Relaxed surfaces of LaNbO4 (I41/a)

Miller indices refer to the conventional cell with roughly a = 5.4 Å, c = 11.7 Å. A slab's termination, or an adsorbate's site, needn't be the most stable one. Unless it was free, the lattice is the bulk crystal's, which may come from another functional.

A (001) slab (4 La, 4 Nb and 16 O atoms), relaxed in r2SCAN:
24
Lattice="5.4051 0 0 0 5.4051 0 0 0 26.3546" pbc="T T F"
O 0.968 0.2 7.948
O 4.437 2.503 7.948
La 2.703 4.054 8.836
Nb 0 1.351 8.975
O 4.043 0.31 9.849
O 1.362 2.392 9.849
O 4.102 3.084 10.709
O 1.303 5.024 10.709
La 2.703 1.351 11.736
Nb 0 4.054 11.661
O 0.851 2.761 12.692
O 4.554 5.346 12.692
O 3.553 2.761 13.663
O 1.852 5.346 13.663
La 0 1.351 14.619
Nb 2.703 4.054 14.694
O 1.4 3.084 15.646
O 4.005 5.024 15.646
O 1.341 0.31 16.506
O 4.064 2.392 16.506
Nb 2.703 1.351 17.379
La 0 4.054 17.519
O 3.671 0.2 18.406
O 1.735 2.503 18.406

A (114) slab (10 La, 10 Nb and 40 O atoms), relaxed in r2SCAN:
60
Lattice="7.644 0 0 3.822 9.6019 0 0 0 29.5099" pbc="T T F"
O 8.256 4.828 8.238
La 2.859 4.713 9.584
Nb 7.08 4.81 9.601
O 5.218 5.528 9.579
O 6.806 3.033 9.891
O 7.26 7.388 9.877
O 10.388 7.139 10.007
O 2.991 2.418 10.185
O 5.155 0.1 10.635
La 5.008 7.752 10.602
O 8.522 5.169 10.824
Nb 8.809 7.905 10.774
La 6.569 1.706 11.843
O 6.193 9.524 11.829
Nb 2.829 1.739 11.868
O 3.388 4.573 12.033
O 6.309 4.128 12.444
O 10.951 8.854 12.397
O 1.261 2.548 12.484
O 8.486 7.435 12.583
O 5.247 6.787 12.697
O 4.421 1.947 12.885
La 8.634 4.939 13.105
Nb 4.83 4.985 13.124
Nb 10.544 8.206 14.091
La 6.703 8.281 14.114
O 2.793 6.313 14.212
O 7.037 1.547 14.401
O 2.455 1.048 14.703
O 6.905 5.84 14.671
O 4.561 4.235 14.838
O 9.011 9.027 14.807
O 4.429 8.528 15.109
O 8.673 3.762 15.298
La 4.763 1.794 15.396
Nb 0.922 1.87 15.419
La 2.832 5.137 16.405
Nb 6.636 5.091 16.386
O 7.045 8.129 16.625
O 6.219 3.288 16.813
O 2.98 2.641 16.927
O 10.205 7.527 17.026
O 0.515 1.222 17.113
O 5.157 5.947 17.066
O 8.078 5.503 17.477
Nb 8.637 8.337 17.642
O 5.273 0.552 17.681
La 4.897 8.369 17.667
Nb 2.657 2.171 18.736
O 2.944 4.907 18.686
O 2.489 0.374 18.875
La 6.458 2.324 18.908
O 8.475 7.657 19.325
O 8.722 2.936 19.503
O 4.206 2.688 19.633
O 4.66 7.043 19.619
O 6.248 4.547 19.931
Nb 4.386 5.266 19.909
La 8.607 5.362 19.926
O 3.21 5.247 21.272

A (112) slab (8 La, 8 Nb and 32 O atoms), relaxed in r2SCAN:
48
Lattice="6.955 0 0 0 7.644 0 0 0 28.9003" pbc="T T F"
O 3.664 0.843 7.966
O 6.656 0.544 9.01
O 2.035 6.25 9.017
O 6.315 5.057 9.253
Nb 3.907 0.981 9.667
La 0.251 2.749 9.72
Nb 0.376 6.605 9.687
La 3.887 4.908 9.755
O 4.846 2.649 9.866
O 2.201 1.425 10.394
O 4.538 6.977 10.513
O 1.77 4.353 11.011
O 0.422 6.88 11.565
O 4.558 4.428 12.049
O 6.87 2.497 12.062
O 4.23 1.342 12.542
La 1.777 0.943 12.819
Nb 1.718 4.774 12.83
Nb 5.216 2.883 12.867
La 5.247 6.701 12.864
O 2.756 6.298 13.13
O 0.013 5.004 13.588
O 2.381 3.241 13.669
O 6.639 0.672 14.19
O 5.171 3.15 14.71
O 2.474 0.581 15.231
O 4.841 6.462 15.313
O 2.099 5.168 15.77
Nb 6.594 0.939 16.033
La 6.562 4.765 16.036
La 3.078 2.879 16.081
Nb 3.137 6.692 16.07
O 0.625 2.48 16.359
O 4.94 1.325 16.838
O 0.297 7.037 16.851
O 4.433 4.586 17.335
O 3.085 7.113 17.889
O 0.317 4.489 18.388
O 2.654 2.397 18.506
O 0.008 1.173 19.034
La 0.967 6.558 19.145
La 4.604 1.073 19.181
Nb 0.948 2.841 19.234
Nb 4.479 4.861 19.213
O 5.495 6.409 19.647
O 5.154 3.278 19.89
O 2.819 5.216 19.883
O 1.19 2.979 20.934

A (101) slab (6 La, 6 Nb and 24 O atoms), relaxed in r2SCAN:
36
Lattice="5.4051 0 0 -2.7026 6.4085 0 0 0 29.1177" pbc="T T F"
O 2.357 3.111 7.72
La 3.925 1.277 8.047
O 0.571 5.473 8.215
O -2.222 6.377 8.641
Nb 1.319 3.962 8.967
O -0.121 2.772 9.288
O 2.66 1.402 9.969
Nb 1.304 0.114 10.259
O 2.271 4.316 10.57
O -0.464 5.083 11.034
O 0 0.722 11.448
La 4.039 2.833 11.511
La 1.338 5.449 12.699
O 2.654 1.132 12.762
O 0.476 3.141 13.178
O 3.17 3.961 13.544
Nb 1.345 1.681 13.962
O 0.029 0.409 14.307
O -0.029 5.57 14.811
Nb -1.345 4.297 15.156
O 2.235 2.017 15.574
O -0.476 2.838 15.94
La 4.067 0.53 16.418
O 2.751 4.847 16.355
La 1.366 3.146 17.607
O 0 5.257 17.669
O 0.464 0.896 18.084
O 3.134 1.663 18.548
Nb -1.304 5.864 18.859
O 2.745 4.577 19.149
O 0.121 3.207 19.829
Nb 4.086 2.016 20.151
O -0.48 6.01 20.476
O 4.834 0.506 20.903
La 1.48 4.702 21.071
O 3.048 2.868 21.398

A (001) slab (6 La, 6 Nb and 24 O atoms), relaxed in r2SCAN with the first 16 atoms held:
36
Lattice="5.4051 0 0 0 5.4051 0 0 0 32.1653" pbc="T T F"
O 0.87 2.738 12.724
O 4.535 5.37 12.724
O 3.573 2.738 13.631
O 1.833 5.37 13.631
La 0 1.351 14.63
Nb 2.703 4.054 14.63
O 1.387 3.184 15.629
O 4.018 4.924 15.629
O 1.387 0.481 16.536
O 4.018 2.221 16.536
Nb 2.703 1.351 17.535
La 0 4.054 17.535
O 3.573 0.036 18.535
O 1.833 2.667 18.535
O 0.87 0.036 19.442
O 4.535 2.667 19.442
O 0.957 0.184 7.952
O 4.449 2.518 7.952
La 2.703 4.054 8.842
Nb 0 1.351 8.972
O 4.023 0.335 9.838
O 1.382 2.367 9.838
O 4.123 3.109 10.73
O 1.282 4.998 10.73
La 2.703 1.351 11.729
Nb 0 4.054 11.719
Nb 0 1.351 20.446
La 2.703 4.054 20.437
O 4.123 0.407 21.436
O 1.282 2.296 21.436
O 4.023 3.038 22.327
O 1.382 5.07 22.327
Nb 0 4.054 23.194
La 2.703 1.351 23.323
O 0.957 2.887 24.214
O 4.449 5.221 24.214
